Relaxed structures: Fm-3m Ag(111) on P63/mmc Ti2AlC(0001)

13 cells of Ag(111) on 12 of Ti2AlC(0001), with [13-4] along [1-100]; the film is strained by +1.6% and +1.6% in the plane and −1.0% along its normal. The learned potential PET-MAD placed the film on the substrate, for up to three pairs of terminations. DFT then relaxed up to 6 Å on each side of the interface, with the rest of the substrate held and the rest of the film rigid, and the same atoms of each slab alone.

The strained slab of Fm-3m Ag(111) alone (Ag65), relaxed in r2SCAN+rVV10:
65
Lattice="0 10.5724 0 -9.156 -5.2862 0 0 0 22.4" pbc="T T F"
Ag -7.812 -2.472 6.58
Ag -2.883 -1.252 6.58
Ag -5.699 -0.439 6.58
Ag -8.516 0.374 6.58
Ag -0.769 0.781 6.58
Ag -3.586 1.594 6.58
Ag -6.403 2.408 6.58
Ag -1.473 3.628 6.58
Ag -4.291 4.44 6.58
Ag -7.108 5.254 6.58
Ag -2.178 6.474 6.58
Ag -4.995 7.287 6.58
Ag -0.064 8.507 6.58
Ag -6.646 -3.691 8.883
Ag -4.532 -1.658 8.883
Ag -7.349 -0.844 8.883
Ag -2.419 0.376 8.883
Ag -5.235 1.189 8.883
Ag -8.053 2.003 8.883
Ag -0.306 2.41 8.883
Ag -3.123 3.223 8.883
Ag -5.941 4.035 8.883
Ag -8.758 4.849 8.883
Ag -1.01 5.257 8.883
Ag -3.828 6.069 8.883
Ag -1.715 8.102 8.883
Ag -8.289 -4.101 11.191
Ag -6.176 -2.068 11.191
Ag -8.994 -1.255 11.191
Ag -4.063 -0.035 11.191
Ag -6.881 0.778 11.191
Ag -1.95 1.998 11.191
Ag -4.768 2.811 11.191
Ag -7.585 3.625 11.191
Ag -2.655 4.845 11.191
Ag -5.472 5.658 11.191
Ag -0.542 6.878 11.191
Ag -3.359 7.691 11.191
Ag -1.246 9.724 11.191
Ag -7.819 -2.48 13.52
Ag -2.889 -1.26 13.52
Ag -5.706 -0.447 13.52
Ag -8.523 0.366 13.52
Ag -0.776 0.773 13.52
Ag -3.593 1.586 13.52
Ag -6.41 2.399 13.52
Ag -1.48 3.619 13.52
Ag -4.297 4.433 13.52
Ag -7.114 5.246 13.52
Ag -2.184 6.466 13.52
Ag -5.002 7.279 13.52
Ag -0.071 8.499 13.52
Ag -6.645 -3.696 15.85
Ag -4.532 -1.663 15.85
Ag -7.349 -0.85 15.85
Ag -2.419 0.37 15.85
Ag -5.236 1.184 15.85
Ag -8.053 1.997 15.85
Ag -0.306 2.404 15.85
Ag -3.123 3.217 15.85
Ag -5.94 4.03 15.85
Ag -8.758 4.843 15.85
Ag -1.01 5.25 15.85
Ag -3.827 6.063 15.85
Ag -1.714 8.096 15.85

The interface (Ag65Al24C24Ti48), relaxed in r2SCAN+rVV10:
161
Lattice="0 10.5724 0 -9.156 -5.2862 0 0 0 36" pbc="T T F"
Ti -7.629 -0.883 6.547
Ti -4.577 -0.884 6.547
Ti -6.103 1.76 6.547
Ti -3.051 1.76 6.547
Ti 0.001 1.76 6.547
Ti -7.629 4.403 6.547
Ti -4.577 4.403 6.547
Ti -1.525 4.403 6.547
Ti -6.103 7.046 6.547
Ti -3.051 7.046 6.547
Ti 0.001 7.046 6.547
Ti -1.525 9.689 6.547
C -7.628 -2.646 7.697
C -9.154 -0.003 7.697
C -6.102 -0.003 7.697
C -3.05 -0.003 7.697
C -7.628 2.64 7.697
C -4.576 2.64 7.697
C -1.524 2.64 7.697
C -9.154 5.283 7.697
C -6.102 5.283 7.697
C -3.05 5.283 7.697
C -4.576 7.926 7.697
C -1.524 7.926 7.697
Ti -9.153 -1.765 8.845
Ti -6.101 -1.765 8.845
Ti -7.627 0.879 8.845
Ti -4.575 0.878 8.845
Ti -1.523 0.879 8.845
Ti -9.153 3.522 8.845
Ti -6.101 3.522 8.845
Ti -3.049 3.522 8.845
Ti -7.627 6.165 8.845
Ti -4.575 6.165 8.845
Ti -1.523 6.165 8.845
Ti -3.049 8.808 8.845
Al -6.104 -3.524 11.104
Al -7.63 -0.881 11.104
Al -4.578 -0.881 11.104
Al -1.526 -0.881 11.104
Al -6.104 1.762 11.104
Al -3.052 1.762 11.104
Al 0 1.762 11.104
Al -7.63 4.405 11.104
Al -4.578 4.405 11.104
Al -1.526 4.405 11.104
Al -3.052 7.048 11.104
Al 0 7.048 11.104
Ti -6.105 -1.761 13.373
Ti -3.054 -1.751 13.374
Ti -7.624 0.875 13.362
Ti -4.574 0.88 13.383
Ti -1.525 0.881 13.38
Ti -9.148 3.527 13.362
Ti -6.088 3.522 13.373
Ti -3.048 3.527 13.38
Ti -0.006 3.517 13.369
Ti -7.627 6.163 13.372
Ti -4.574 6.172 13.375
Ti -1.527 6.173 13.362
C -7.633 -2.649 14.509
C -4.577 -2.639 14.515
C -6.105 -0.008 14.52
C -3.052 -0.003 14.535
C -7.616 2.633 14.498
C -4.571 2.646 14.531
C -1.522 2.644 14.528
C -9.143 5.281 14.517
C -6.092 5.283 14.514
C -3.047 5.299 14.518
C -0.002 5.287 14.495
C -1.514 7.937 14.5
Ti -9.145 1.762 15.647
Ti -9.149 -3.531 15.677
Ti -6.111 -3.526 15.657
Ti -7.657 -0.883 15.653
Ti -4.593 -0.891 15.686
Ti -6.106 1.748 15.667
Ti -3.048 1.762 15.674
Ti -7.61 4.377 15.652
Ti -4.564 4.423 15.68
Ti -1.522 4.426 15.662
Ti -3.03 7.079 15.656
Ti -1.505 9.688 15.665
Al -6.404 -1.855 17.908
Al -7.682 0.834 17.9
Al -1.542 0.835 17.917
Al -4.606 0.916 17.924
Al -9.063 3.462 17.898
Al -5.939 3.464 17.944
Al -0.115 3.485 17.935
Al -2.958 3.582 17.91
Al -7.563 5.952 17.886
Al -1.502 6.287 17.901
Al -4.513 6.477 17.889
Al -3.034 -1.591 17.953
Ag -8.03 -0.926 20.08
Ag -3.364 0.229 20.128
Ag -6.2 1.218 20.083
Ag -9.053 1.792 20.054
Ag -1.145 2.192 20.133
Ag -7.208 4.056 20.101
Ag -1.841 4.861 20.094
Ag -2.708 7.552 20.099
Ag -0.776 9.894 20.101
Ag -7.491 -3.662 20.234
Ag -5.232 -1.84 20.178
Ag -4.105 3.001 20.154
Ag -4.872 5.674 20.263
Ag -7.789 0.629 22.449
Ag -7.051 -2.2 22.516
Ag -2.239 -1.1 22.453
Ag -4.997 -0.162 22.457
Ag -0.074 0.944 22.455
Ag -2.858 1.806 22.471
Ag -5.724 2.686 22.462
Ag -8.579 3.41 22.459
Ag -0.679 3.809 22.457
Ag -3.529 4.622 22.492
Ag -6.452 5.466 22.529
Ag -1.452 6.623 22.459
Ag -4.284 7.456 22.506
Ag -8.743 -2.669 24.795
Ag -3.813 -1.449 24.795
Ag -6.63 -0.635 24.795
Ag -1.7 0.585 24.795
Ag -4.517 1.398 24.795
Ag -7.334 2.211 24.795
Ag -2.404 3.431 24.795
Ag -5.221 4.244 24.795
Ag -8.039 5.058 24.795
Ag -0.291 5.464 24.795
Ag -3.108 6.277 24.795
Ag -5.926 7.091 24.795
Ag -0.996 8.31 24.795
Ag -7.568 -3.894 27.124
Ag -5.455 -1.861 27.124
Ag -8.272 -1.047 27.124
Ag -3.342 0.173 27.124
Ag -6.159 0.986 27.124
Ag -8.977 1.799 27.124
Ag -1.229 2.206 27.124
Ag -4.046 3.019 27.124
Ag -6.864 3.832 27.124
Ag -1.933 5.052 27.124
Ag -4.751 5.865 27.124
Ag -2.638 7.899 27.124
Ag -0.525 9.932 27.124
Ag -7.098 -2.263 29.454
Ag -2.168 -1.043 29.454
Ag -4.985 -0.23 29.454
Ag -7.803 0.583 29.454
Ag -0.055 0.99 29.454
Ag -2.872 1.803 29.454
Ag -5.69 2.616 29.454
Ag -8.507 3.43 29.454
Ag -0.759 3.836 29.454
Ag -3.577 4.649 29.454
Ag -6.394 5.463 29.454
Ag -1.464 6.683 29.454
Ag -4.281 7.496 29.454
